Relaxed structures from a DFT study of interstitial H in amorphous In-Ga-Zn oxide (In:Ga:Zn = 3:2:1)

They can include metastable forms and reference structures, such as a clean host or a free molecule. Learned potentials proposed many of the starting structures, and made any amorphous part.

A periodic cell (Ga24HIn36O102Zn12, charge +1), relaxed in r2SCAN:
175
Lattice="13.0278 0 0 0 13.0278 0 0 0 13.0278" pbc="T T T"
O 7.638 5.745 0.102
In 4.159 8.066 0.071
O 8.946 1.031 0.214
O 6.993 2.846 0.189
O 8.482 10.242 0.224
In 6.167 11.036 0.232
In 3.634 0.839 0.279
Ga 2.835 5.449 0.283
O 9.755 7.965 0.594
Ga 10.354 9.885 0.721
O 4.493 6.038 0.824
O 3.973 3.04 0.886
In 12.895 5.009 0.882
O 10.89 11.642 1.004
Ga 2.717 10.689 1.093
O 5.711 12.925 1.071
In 10.521 2.364 1.287
In 7.711 8.398 1.348
Zn 0.873 8.023 1.399
O 1.097 9.881 1.43
Zn 7.422 4.377 1.476
O 0.525 12.707 1.496
O 1.833 4.698 1.554
In 7.415 1.212 1.673
O 11.672 3.92 2.017
O 3.504 8.495 2.03
Ga 2.678 3.051 2.243
O 9.449 5.685 2.157
O 6.476 10.175 2.172
O 3.127 0.828 2.32
O 1.025 2.284 2.34
O 8.652 2.95 2.295
O 12.706 6.793 2.305
In 12.571 11.092 2.291
O 11.174 9.491 2.478
Ga 4.942 6.083 2.644
In 10.54 7.426 2.572
O 3.799 11.087 2.562
Ga 1.344 0.509 2.914
O 11.248 1.308 2.903
O 6.156 4.744 2.926
Ga 4.898 9.451 2.88
O 5.937 7.652 2.96
O 8.427 12.887 3.021
In 4.833 12.929 3.126
O 8.661 8.411 3.206
O 6.185 1.578 3.385
Ga 10.128 0.142 3.726
In 12.556 2.907 3.673
Zn 7.537 11.26 3.722
In 9.191 4.354 3.755
Zn 2.854 7.799 3.845
O 1.132 11.681 3.846
O 3.424 3.102 3.947
O 3.626 6.057 3.914
O 11.356 11.789 4.091
In 5.564 3.319 4.412
Zn 2.854 11.022 4.448
O 0.661 4.577 4.51
In 12.863 6.479 4.498
In 7.318 7.489 4.517
O 4.036 9.306 4.543
O 0.568 1.13 4.638
O 5.899 11.824 4.609
O 10.944 3.853 4.665
O 11.086 7.748 4.663
O 1.177 8.056 4.673
In 10.622 9.83 4.712
Zn 7.768 1.345 4.814
O 3.543 12.87 4.963
O 7.649 3.588 5.084
O 8.776 6.115 5.143
O 8.815 10.782 5.083
In 2.612 4.619 5.196
O 9.586 0.948 5.289
In 12.913 12.233 5.485
In 2.21 1.235 5.941
O 6.774 8.903 6.005
O 6.309 1.278 6.104
Ga 5.162 12.876 6.065
O 4.548 4.022 6.18
O 12.403 10.294 6.153
Ga 11.307 4.293 6.377
Ga 7.858 4.925 6.418
O 6.448 6.259 6.402
O 12.03 5.982 6.465
In 1.037 9.06 6.464
In 4.736 9.554 6.459
In 10.191 7.055 6.566
O 2.68 10.316 6.635
O 2.613 6.071 6.746
Zn 10.576 1.294 6.86
O 1.892 3.037 7.018
Zn 4.584 5.889 7.045
O 10.066 9.212 6.975
In 8.203 10.344 7.015
O 11.994 2.737 7.051
O 1.062 12.832 7.125
O 9.705 4.763 7.181
O 3.827 0.845 7.309
O 5.071 11.436 7.322
Ga 6.812 7.749 7.604
Zn 7.102 1.917 7.7
O 4.831 7.839 7.833
In 3.924 2.973 7.896
O 7.366 3.971 7.923
Zn 11.429 10.135 7.927
O 8.557 7.09 7.997
O 0.481 7.847 7.976
In 3.014 11.977 8.014
O 11.18 12.809 8.021
O 9.006 1.68 8.074
Ga 1.46 6.305 8.139
Ga 0.366 3.117 8.196
O 7.809 11.954 8.329
O 7.04 9.355 8.565
In 9.318 3.583 8.909
O 4.471 4.941 8.891
O 5.686 2.244 9.04
O 0.696 4.817 8.977
In 13.016 12.75 9.129
In 9.411 12.948 9.234
In 6.04 11.089 9.313
H 12.856 7.781 9.382
O 12.411 10.644 9.377
Ga 4.061 8.154 9.502
O 11.206 3.862 9.6
O 2.551 6.973 9.638
O 4.073 9.934 9.619
O 0.193 1.906 9.655
O 3.101 2.34 9.718
In 6.371 4.291 9.699
O 1.891 12.157 9.684
Ga 8.674 7.174 9.846
O 4.542 12.456 9.984
Ga 4.55 1.233 10.103
O 7.043 6.38 10.192
O 12.664 7.488 10.339
O 8.018 3.366 10.54
Ga 3.764 5.593 10.465
In 12.094 5.468 10.559
O 9.995 6.236 10.75
O 9.172 8.732 10.654
O 9.884 1.308 10.803
O 9.623 11.609 10.852
In 1.663 2.965 11.031
In 11.578 2.522 11.149
O 4.581 7.216 11.085
In 3.025 11.093 11.076
Zn 1.397 7.816 11.185
Ga 12.762 10.449 11.188
O 6.765 10.909 11.277
O 1.427 9.715 11.378
Ga 8.49 10.251 11.352
O 5.376 4.735 11.55
O 12.661 12.317 11.493
O 2.671 4.743 11.622
Zn 10.85 7.953 11.599
O 4.907 1.621 11.843
O 13.02 3.976 11.841
Ga 6.397 6.449 11.948
Ga 8.569 2.445 12.004
O 11.589 9.565 12.306
In 10.476 12.77 12.361
O 1.792 1.543 12.476
O 10.003 3.562 12.563
O 11.762 6.214 12.634
Ga 5.287 3.243 12.656
Ga 0.475 0.333 12.835
O 11.862 1.356 12.87
O 6.299 8.095 12.893
O 4.16 10.144 12.857
O 2.546 12.101 12.878
In 9.716 5.664 12.973
O 2.036 7.183 12.952

A periodic cell (Ga24HIn36O102Zn12, charge +1), relaxed in HSE06:
175
Lattice="13.0278 0 0 0 13.0278 0 0 0 13.0278" pbc="T T T"
O 7.663 5.693 0.085
In 4.186 8.054 0.079
O 8.949 1.047 0.232
O 6.977 2.822 0.193
O 8.513 10.247 0.228
In 6.124 11.064 0.233
In 3.596 0.852 0.28
Ga 2.826 5.466 0.261
O 9.766 7.968 0.589
Ga 10.378 9.893 0.707
O 4.474 6.038 0.836
O 3.947 3.036 0.86
In 12.884 5.019 0.888
O 10.926 11.646 0.975
Ga 2.733 10.683 1.085
O 5.732 12.936 1.087
In 10.515 2.376 1.294
In 7.729 8.45 1.323
Zn 0.884 8.03 1.383
O 1.108 9.893 1.429
Zn 7.404 4.359 1.472
O 1.817 4.711 1.52
O 0.539 12.72 1.492
In 7.425 1.214 1.691
O 11.694 3.902 2.008
O 3.508 8.497 2.029
O 6.467 10.168 2.135
Ga 2.672 3.088 2.226
O 9.498 5.691 2.167
O 3.134 0.822 2.318
O 8.651 2.966 2.299
O 12.705 6.812 2.309
In 12.582 11.104 2.275
O 1.041 2.296 2.36
O 11.177 9.515 2.469
O 3.815 11.091 2.547
In 10.54 7.452 2.565
Ga 4.93 6.097 2.652
Ga 1.357 0.52 2.913
O 11.246 1.328 2.907
O 6.143 4.756 2.916
Ga 4.902 9.451 2.875
O 5.914 7.66 2.997
O 8.449 12.899 3.028
In 4.839 12.944 3.117
O 8.647 8.401 3.173
O 6.188 1.59 3.395
Ga 10.141 0.164 3.743
In 12.561 2.916 3.672
Zn 7.551 11.293 3.746
In 9.194 4.371 3.751
O 1.141 11.679 3.829
O 3.441 3.158 3.903
O 3.618 6.067 3.921
Zn 2.868 7.815 3.864
O 11.364 11.798 4.095
In 5.557 3.339 4.387
Zn 2.878 11.041 4.421
O 0.655 4.594 4.515
In 12.853 6.493 4.493
In 7.327 7.506 4.501
O 4.042 9.334 4.546
O 0.586 1.121 4.638
O 11.073 7.778 4.649
O 5.89 11.834 4.584
O 10.936 3.847 4.655
O 1.186 8.037 4.703
In 10.636 9.848 4.715
Zn 7.775 1.382 4.839
O 3.547 12.882 4.964
O 7.639 3.603 5.068
O 8.758 6.129 5.145
O 8.815 10.746 5.098
In 2.611 4.623 5.181
O 9.595 0.955 5.302
In 12.94 12.213 5.459
In 2.195 1.206 5.97
O 6.773 8.883 6
O 6.332 1.234 6.132
O 12.416 10.291 6.146
Ga 5.163 12.863 6.059
O 4.535 3.983 6.172
Ga 11.281 4.303 6.365
Ga 7.849 4.916 6.422
O 11.976 6 6.428
O 6.446 6.239 6.427
In 10.167 7.074 6.547
In 1.043 9.056 6.472
In 4.737 9.541 6.465
O 2.685 10.293 6.663
O 2.622 6.026 6.759
Zn 10.573 1.297 6.887
O 1.887 3.005 7.024
O 10.072 9.214 6.984
In 8.21 10.321 7.032
O 11.977 2.765 7.062
Zn 4.588 5.858 7.053
O 1.049 12.805 7.114
O 9.68 4.746 7.175
O 3.818 0.826 7.314
O 5.073 11.42 7.312
Ga 6.808 7.737 7.592
Zn 7.087 1.903 7.728
O 4.827 7.838 7.829
In 3.912 2.959 7.897
O 7.36 3.957 7.928
Zn 11.447 10.137 7.922
O 8.561 7.106 8
O 0.499 7.832 7.966
In 3.024 11.959 8.007
O 8.995 1.665 8.099
Ga 1.475 6.297 8.146
O 11.181 12.829 8.062
Ga 0.362 3.12 8.191
O 7.835 11.911 8.361
O 7.015 9.348 8.546
In 9.304 3.568 8.904
O 4.478 4.921 8.901
O 5.663 2.242 9.048
O 0.673 4.82 8.958
In 13.024 12.752 9.132
In 6.043 11.077 9.321
In 9.415 12.946 9.252
H 12.861 7.746 9.381
O 12.407 10.66 9.382
Ga 4.082 8.146 9.506
O 0.18 1.912 9.65
O 11.165 3.876 9.628
O 2.57 6.97 9.634
O 4.089 9.922 9.643
O 3.088 2.335 9.72
In 6.372 4.279 9.702
O 1.898 12.146 9.662
Ga 8.67 7.18 9.848
O 4.548 12.446 9.97
Ga 4.532 1.221 10.102
O 7.057 6.358 10.2
O 12.678 7.462 10.331
O 8.009 3.342 10.535
Ga 3.776 5.589 10.466
In 12.08 5.465 10.566
O 9.143 8.748 10.648
O 9.881 1.31 10.818
O 10.001 6.269 10.763
O 9.606 11.628 10.876
In 1.655 2.962 11.029
In 11.567 2.528 11.147
O 4.591 7.205 11.087
In 3.02 11.09 11.065
Zn 1.407 7.83 11.167
Ga 12.762 10.466 11.186
O 6.755 10.906 11.299
O 1.423 9.729 11.367
Ga 8.484 10.264 11.366
O 12.663 12.329 11.491
O 2.674 4.739 11.61
O 5.383 4.717 11.554
Zn 10.828 7.963 11.594
O 4.876 1.6 11.845
O 13.016 3.971 11.821
Ga 8.568 2.454 12.015
Ga 6.42 6.414 11.954
O 11.596 9.562 12.29
In 10.456 12.788 12.371
O 1.768 1.531 12.46
Ga 5.279 3.218 12.648
O 9.997 3.567 12.575
O 11.759 6.193 12.639
Ga 0.435 0.354 12.84
O 11.839 1.367 12.868
O 2.05 7.199 12.937
O 6.315 8.042 12.911
O 4.167 10.119 12.856
O 2.598 12.091 12.869
In 9.725 5.664 12.99

A periodic cell (Ga24In36O102Zn12), relaxed in r2SCAN:
174
Lattice="13.0278 0 0 0 13.0278 0 0 0 13.0278" pbc="T T T"
Zn 0.75 8.612 0.004
Ga 2.776 5.614 0.15
O 7.595 5.909 0.158
In 3.682 0.84 0.309
O 8.944 0.972 0.315
O 7.053 2.876 0.336
O 8.536 10.178 0.258
In 6.262 11.031 0.266
O 4.469 6.107 0.746
O 9.771 7.922 0.657
O 3.975 3.026 0.854
In 12.802 5.119 0.88
Ga 10.38 9.771 0.855
O 11.013 11.501 1.012
O 5.773 12.92 1.136
Ga 2.802 10.661 1.172
In 10.51 2.324 1.344
In 7.672 8.261 1.306
O 1.123 9.94 1.329
O 1.801 4.82 1.427
Zn 7.545 4.45 1.554
O 0.527 12.694 1.722
In 7.444 1.206 1.794
O 3.542 8.697 1.892
O 11.678 3.869 1.973
Ga 2.687 3.289 2.152
O 9.282 5.551 2.161
O 6.533 10.176 2.202
O 3.198 0.81 2.338
O 1.076 2.445 2.342
O 12.389 6.598 2.376
In 12.655 10.951 2.435
O 8.698 2.857 2.456
Ga 4.936 6.082 2.551
In 10.431 7.305 2.644
O 11.146 9.43 2.631
O 3.846 11.143 2.624
Ga 1.436 0.738 2.856
O 6.173 4.782 2.933
O 5.926 7.646 2.906
Ga 4.958 9.45 2.879
O 11.271 1.368 3.038
O 8.473 12.863 3.148
O 8.596 8.304 3.201
In 4.887 12.938 3.193
O 6.211 1.575 3.508
Zn 2.721 7.856 3.49
In 12.547 2.97 3.67
O 3.555 6.127 3.733
O 3.497 3.239 3.808
Ga 10.162 0.176 3.858
In 9.187 4.318 3.87
Zn 7.594 11.237 3.863
O 11.36 11.796 4.138
O 1.026 10.926 4.239
In 5.569 3.372 4.415
In 12.792 6.357 4.412
O 0.709 4.499 4.521
In 7.243 7.446 4.536
O 4.042 9.246 4.493
Zn 2.929 11.057 4.453
O 0.718 0.932 4.578
O 1.177 7.859 4.556
O 11.066 4.188 4.684
O 5.918 11.791 4.689
O 11.034 7.628 4.786
In 10.668 9.757 4.801
Zn 7.782 1.373 4.935
O 3.58 12.886 5.006
In 2.672 4.699 5.082
O 7.623 3.588 5.192
O 8.703 6.083 5.208
O 8.874 10.693 5.22
O 9.622 1.043 5.392
In 12.889 12.157 5.538
O 6.816 8.885 6.046
In 1.096 9.256 6.013
In 2.194 1.15 6.061
O 4.494 4.003 6.181
O 12.28 10.243 6.234
Ga 5.199 12.875 6.159
O 6.388 1.227 6.265
O 6.32 6.249 6.374
In 4.794 9.588 6.374
Ga 11.438 4.319 6.465
Ga 7.773 4.982 6.493
O 12.333 5.968 6.623
In 10.159 6.96 6.642
O 2.774 10.326 6.649
O 2.493 6.046 6.666
Zn 10.551 1.405 7.016
O 12.086 2.711 6.994
O 1.866 2.93 7.123
Zn 4.442 5.923 7.08
O 10.112 9.006 7.167
In 8.335 10.232 7.175
O 1.038 12.746 7.163
O 9.854 4.858 7.251
O 3.838 0.78 7.391
O 5.156 11.408 7.382
Ga 6.737 7.732 7.633
Ga 0.984 6.325 7.682
Zn 7.186 1.994 7.817
O 4.803 7.886 7.793
O 0.533 8.182 7.766
In 3.864 2.972 7.941
O 7.429 4.085 8.047
O 8.419 6.981 8.006
Zn 11.781 9.476 8.032
In 3.094 11.881 8.102
O 11.213 12.967 8.161
O 9.053 1.809 8.265
Ga 0.339 3.092 8.296
O 7.919 11.887 8.435
O 7.068 9.302 8.656
O 0.667 4.881 8.891
O 4.365 4.956 8.889
O 5.657 2.302 9.037
In 9.324 3.829 9.136
In 0.005 12.716 9.135
In 9.462 12.956 9.33
O 2.424 7.131 9.353
Ga 3.976 8.221 9.425
O 12.404 10.575 9.423
In 6.09 11.075 9.364
O 11.325 3.705 9.573
O 4.026 10 9.616
O 0.254 1.867 9.745
O 1.895 12.125 9.721
O 3.12 2.307 9.812
In 6.272 4.315 9.771
Zn 0.889 8.361 9.785
Ga 8.607 7.061 9.858
O 4.59 12.461 10.045
Ga 4.601 1.246 10.149
O 12.225 7.47 10.075
Ga 3.389 5.763 10.241
O 6.924 6.402 10.211
In 12.123 5.447 10.45
O 9.73 5.745 10.519
O 7.906 3.246 10.61
O 9.224 8.533 10.789
O 9.765 11.479 10.918
O 9.9 1.23 10.95
O 4.451 7.208 10.965
In 1.686 2.927 11.14
In 3.013 11.114 11.143
In 11.611 2.472 11.237
Ga 12.687 10.501 11.225
O 1.343 9.621 11.262
O 6.873 10.893 11.305
Ga 8.571 10.152 11.389
O 2.653 4.769 11.54
Zn 10.982 7.927 11.538
O 5.422 4.712 11.645
O 12.686 12.306 11.583
O 5.013 1.596 11.896
O 13.012 3.991 11.856
Ga 6.263 6.436 11.964
Ga 8.547 2.375 12.064
O 11.614 6.191 12.502
O 11.879 9.377 12.501
In 10.48 12.717 12.468
O 1.783 1.527 12.608
O 9.976 3.503 12.597
Ga 5.364 3.244 12.715
In 9.624 5.615 12.845
O 2.099 7.291 12.782
O 6.226 8.152 12.82
O 4.206 10.258 12.811
In 4.089 8.147 12.944
Ga 0.528 0.236 12.978
O 11.89 1.291 12.979
O 2.478 12.108 12.95

A periodic cell (Ga24In36O102Zn12), relaxed in HSE06:
174
Lattice="13.0278 0 0 0 13.0278 0 0 0 13.0278" pbc="T T T"
Ga 2.768 5.625 0.125
O 7.62 5.745 0.086
O 8.612 10.201 0.249
In 6.172 11.096 0.216
In 3.628 0.865 0.311
O 7.031 2.821 0.335
O 8.953 0.982 0.351
O 9.752 7.92 0.668
O 3.936 3.034 0.821
O 4.451 6.092 0.759
Ga 10.424 9.764 0.828
In 12.783 5.156 0.873
O 11.071 11.493 0.986
Ga 2.817 10.659 1.147
O 5.79 12.943 1.155
In 10.497 2.344 1.344
In 7.682 8.409 1.306
O 1.133 9.961 1.305
O 1.77 4.841 1.39
Zn 7.54 4.425 1.551
O 0.548 12.709 1.715
In 7.455 1.202 1.823
O 11.68 3.882 1.935
O 3.532 8.691 1.874
O 6.447 10.103 2.01
Ga 2.67 3.33 2.126
O 9.265 5.567 2.187
O 3.204 0.808 2.339
O 1.083 2.463 2.361
O 12.349 6.6 2.39
In 12.676 10.964 2.414
O 8.695 2.869 2.47
Ga 4.938 6.093 2.557
In 10.398 7.317 2.64
O 11.171 9.444 2.623
O 3.856 11.147 2.598
Ga 4.95 9.439 2.845
Ga 1.445 0.756 2.858
O 6.153 4.771 2.914
O 11.298 1.418 3.034
O 5.913 7.646 2.951
O 8.593 8.352 3.203
In 4.892 12.939 3.182
O 8.53 12.898 3.185
O 6.21 1.577 3.53
Zn 2.723 7.863 3.489
In 12.542 3.033 3.636
O 3.548 6.135 3.727
O 3.492 3.287 3.765
Ga 10.214 0.241 3.883
In 9.171 4.349 3.874
O 11.373 11.822 4.138
O 1.036 10.907 4.219
Zn 7.714 11.46 4.191
In 5.543 3.387 4.381
In 12.775 6.392 4.41
Zn 2.941 11.06 4.428
O 0.694 4.534 4.512
In 7.258 7.487 4.53
O 4.056 9.276 4.48
O 0.756 0.893 4.582
O 1.181 7.86 4.567
O 11.044 4.19 4.676
O 5.921 11.795 4.678
O 11 7.645 4.788
In 10.706 9.767 4.764
Zn 7.808 1.49 4.981
O 3.603 12.882 5.004
In 2.661 4.711 5.055
O 7.601 3.612 5.182
O 8.671 6.1 5.221
O 9.648 1.087 5.409
O 8.964 10.669 5.377
In 12.92 12.124 5.516
In 1.113 9.248 6.019
In 2.192 1.11 6.078
O 6.822 8.881 6.057
O 4.466 3.965 6.16
O 12.288 10.215 6.209
Ga 5.201 12.871 6.164
O 6.44 1.165 6.303
O 6.288 6.236 6.382
In 4.803 9.584 6.362
Ga 11.426 4.332 6.452
Ga 7.743 4.997 6.501
O 12.316 5.982 6.595
In 10.14 6.955 6.644
O 2.781 10.315 6.646
O 2.475 6.011 6.662
O 12.073 2.737 7.002
Zn 10.558 1.413 7.056
O 1.865 2.885 7.129
Zn 4.42 5.904 7.08
O 9.851 4.87 7.25
O 1.022 12.719 7.154
O 10.149 8.933 7.299
In 8.415 10.149 7.306
O 3.836 0.758 7.39
O 5.162 11.392 7.374
Ga 6.707 7.716 7.617
Ga 0.959 6.309 7.658
O 4.785 7.894 7.778
O 0.558 8.172 7.763
Zn 7.175 1.975 7.859
In 3.85 2.962 7.939
O 7.429 4.073 8.046
O 8.382 6.971 7.998
Zn 11.847 9.44 8.043
In 3.114 11.853 8.1
O 11.215 12.994 8.211
O 9.044 1.796 8.294
Ga 0.343 3.08 8.284
O 7.957 11.824 8.501
O 7.039 9.269 8.676
O 0.622 4.876 8.856
O 4.367 4.936 8.884
O 5.633 2.298 9.045
In 9.307 3.827 9.134
In 0.015 12.713 9.134
O 2.45 7.119 9.353
Ga 3.989 8.218 9.424
O 12.396 10.599 9.421
In 6.092 11.059 9.367
In 9.471 12.957 9.358
O 11.282 3.698 9.598
O 4.023 9.997 9.612
O 0.243 1.876 9.739
O 1.908 12.121 9.696
O 3.104 2.302 9.81
In 6.269 4.3 9.767
Ga 8.588 7.064 9.847
Zn 0.922 8.311 9.81
O 4.605 12.451 10.033
Ga 4.577 1.233 10.148
O 12.253 7.44 10.073
Ga 3.417 5.76 10.244
O 6.929 6.362 10.213
In 12.106 5.429 10.439
O 9.74 5.776 10.507
O 7.899 3.24 10.608
O 9.209 8.544 10.768
O 9.766 11.496 10.939
O 9.875 1.23 10.98
O 4.467 7.204 10.953
In 1.669 2.929 11.132
In 2.997 11.107 11.127
In 11.589 2.471 11.241
O 1.332 9.633 11.244
Ga 12.679 10.514 11.216
O 6.871 10.879 11.316
Ga 8.581 10.161 11.401
O 2.632 4.775 11.521
Zn 10.977 7.923 11.488
O 5.397 4.682 11.633
O 12.695 12.312 11.581
O 12.996 3.987 11.832
O 4.968 1.572 11.899
Ga 6.301 6.37 11.97
Ga 8.537 2.38 12.076
O 11.604 6.187 12.495
O 11.876 9.363 12.47
In 10.453 12.72 12.494
O 1.745 1.526 12.595
O 9.964 3.504 12.604
Ga 5.354 3.215 12.708
In 9.629 5.618 12.832
O 2.13 7.309 12.758
O 6.265 8.048 12.836
O 4.188 10.222 12.768
In 4.139 8.121 12.947
O 2.528 12.109 12.933
Ga 0.48 0.258 12.981
O 11.859 1.293 12.977
Zn 0.783 8.634 13.007

A periodic cell (Ga24HIn36O102Zn12, charge +1), relaxed in r2SCAN:
175
Lattice="13.0278 0 0 0 13.0278 0 0 0 13.0278" pbc="T T T"
Ga 2.847 5.57 0.154
In 3.675 0.826 0.301
O 8.952 0.954 0.328
O 7.061 2.839 0.336
O 7.64 5.883 0.261
O 8.544 10.17 0.253
In 6.241 11.044 0.257
O 9.77 7.901 0.658
In 12.916 5.19 0.804
O 4.52 6.103 0.752
Ga 10.388 9.76 0.834
O 3.983 3.016 0.859
O 11.011 11.495 1.008
O 5.747 12.927 1.136
Ga 2.796 10.643 1.169
In 10.494 2.257 1.332
In 7.675 8.295 1.31
O 1.113 9.93 1.32
O 1.844 4.784 1.42
Zn 7.577 4.385 1.562
O 0.507 12.691 1.717
In 7.429 1.193 1.792
O 11.672 3.928 1.939
O 3.544 8.713 1.875
H 10.913 4.58 2.134
Ga 2.684 3.226 2.16
O 9.579 5.413 2.189
O 6.535 10.187 2.195
O 3.153 0.864 2.334
O 1.009 2.468 2.345
O 12.416 6.556 2.369
In 12.652 10.941 2.432
O 8.703 2.861 2.465
Ga 4.971 6.078 2.564
In 10.461 7.318 2.642
O 11.138 9.427 2.627
O 3.833 11.165 2.612
Ga 1.388 0.749 2.848
O 5.913 7.667 2.918
Ga 4.955 9.466 2.874
O 11.268 1.401 3.045
O 6.236 4.798 2.968
O 8.593 8.232 3.193
O 8.46 12.894 3.181
In 4.849 12.969 3.193
O 6.197 1.587 3.497
Zn 2.738 7.851 3.477
O 3.567 6.12 3.72
In 12.56 2.929 3.774
O 3.491 3.228 3.819
Ga 10.164 0.186 3.872
Zn 7.574 11.242 3.862
In 9.103 4.289 3.962
O 11.353 11.808 4.133
O 1.011 10.952 4.233
In 5.567 3.37 4.435
In 12.813 6.378 4.421
Zn 2.916 11.063 4.445
O 0.698 4.503 4.531
In 7.219 7.45 4.549
O 1.183 7.885 4.53
O 4.029 9.263 4.483
O 0.686 0.966 4.582
O 11.04 4.152 4.672
O 5.907 11.823 4.673
O 11.041 7.628 4.783
In 10.662 9.759 4.804
Zn 7.757 1.279 4.925
O 3.558 12.896 4.998
In 2.673 4.702 5.076
O 8.684 6.082 5.224
O 8.861 10.687 5.204
O 7.583 3.588 5.263
O 9.619 1.063 5.395
In 12.872 12.163 5.546
O 6.8 8.901 6.047
In 1.087 9.266 6.003
In 2.188 1.151 6.063
O 4.487 4.012 6.187
O 12.265 10.248 6.229
Ga 5.181 12.876 6.161
O 6.375 1.226 6.26
O 6.295 6.27 6.371
In 4.767 9.586 6.373
Ga 11.432 4.329 6.458
Ga 7.741 5.017 6.535
O 12.331 5.971 6.613
O 2.483 6.058 6.648
In 10.155 6.962 6.645
O 2.758 10.338 6.642
Zn 10.544 1.415 7.025
O 12.085 2.718 6.983
O 1.865 2.933 7.118
Zn 4.423 5.931 7.088
O 10.095 9.003 7.162
In 8.323 10.24 7.168
O 1.025 12.755 7.16
O 9.858 4.867 7.258
O 3.833 0.777 7.39
O 5.149 11.404 7.373
Ga 6.718 7.752 7.632
Ga 0.987 6.335 7.684
O 0.52 8.19 7.744
Zn 7.178 2.015 7.8
O 4.787 7.894 7.797
In 3.863 2.977 7.942
O 8.384 6.962 8.011
Zn 11.766 9.477 8.027
O 7.423 4.103 8.077
In 3.09 11.878 8.11
O 11.203 12.972 8.164
O 9.042 1.817 8.267
Ga 0.343 3.091 8.287
O 7.909 11.892 8.426
O 7.07 9.304 8.664
O 0.667 4.881 8.884
O 4.359 4.962 8.898
O 5.658 2.309 9.04
In 9.318 3.83 9.14
In 13.024 12.715 9.13
O 2.394 7.13 9.33
In 9.447 12.962 9.327
Ga 3.951 8.227 9.425
O 12.412 10.561 9.421
In 6.084 11.075 9.358
O 11.316 3.713 9.587
O 4.004 10.008 9.6
O 0.247 1.877 9.746
O 1.883 12.129 9.725
O 3.113 2.291 9.801
In 6.26 4.322 9.796
Zn 0.873 8.39 9.753
Ga 8.581 7.069 9.864
O 12.218 7.473 10.035
O 4.582 12.456 10.036
Ga 4.601 1.24 10.137
Ga 3.36 5.776 10.23
O 6.932 6.384 10.29
In 12.14 5.453 10.429
O 9.733 5.768 10.532
O 7.914 3.267 10.631
O 9.22 8.541 10.777
O 9.753 11.483 10.905
O 9.897 1.234 10.958
O 4.413 7.216 10.959
In 1.693 2.918 11.135
In 3.007 11.111 11.139
In 11.617 2.476 11.239
Ga 12.692 10.497 11.225
O 1.344 9.606 11.266
O 6.863 10.893 11.306
Ga 8.561 10.154 11.383
O 2.675 4.752 11.537
Zn 10.988 7.944 11.487
O 12.675 12.303 11.583
O 5.44 4.699 11.688
O 5.006 1.579 11.888
O 13.025 3.998 11.866
Ga 6.293 6.387 12.049
Ga 8.56 2.364 12.061
O 11.646 6.208 12.483
O 11.874 9.369 12.491
In 10.489 12.7 12.453
O 1.777 1.531 12.619
O 9.983 3.498 12.633
Ga 5.371 3.209 12.721
In 9.642 5.635 12.789
O 2.094 7.236 12.824
O 6.234 8.12 12.832
O 4.202 10.254 12.799
In 4.089 8.138 12.931
Ga 0.537 0.221 12.97
O 11.893 1.295 12.985
Zn 0.766 8.593 13.025
O 2.461 12.101 12.95
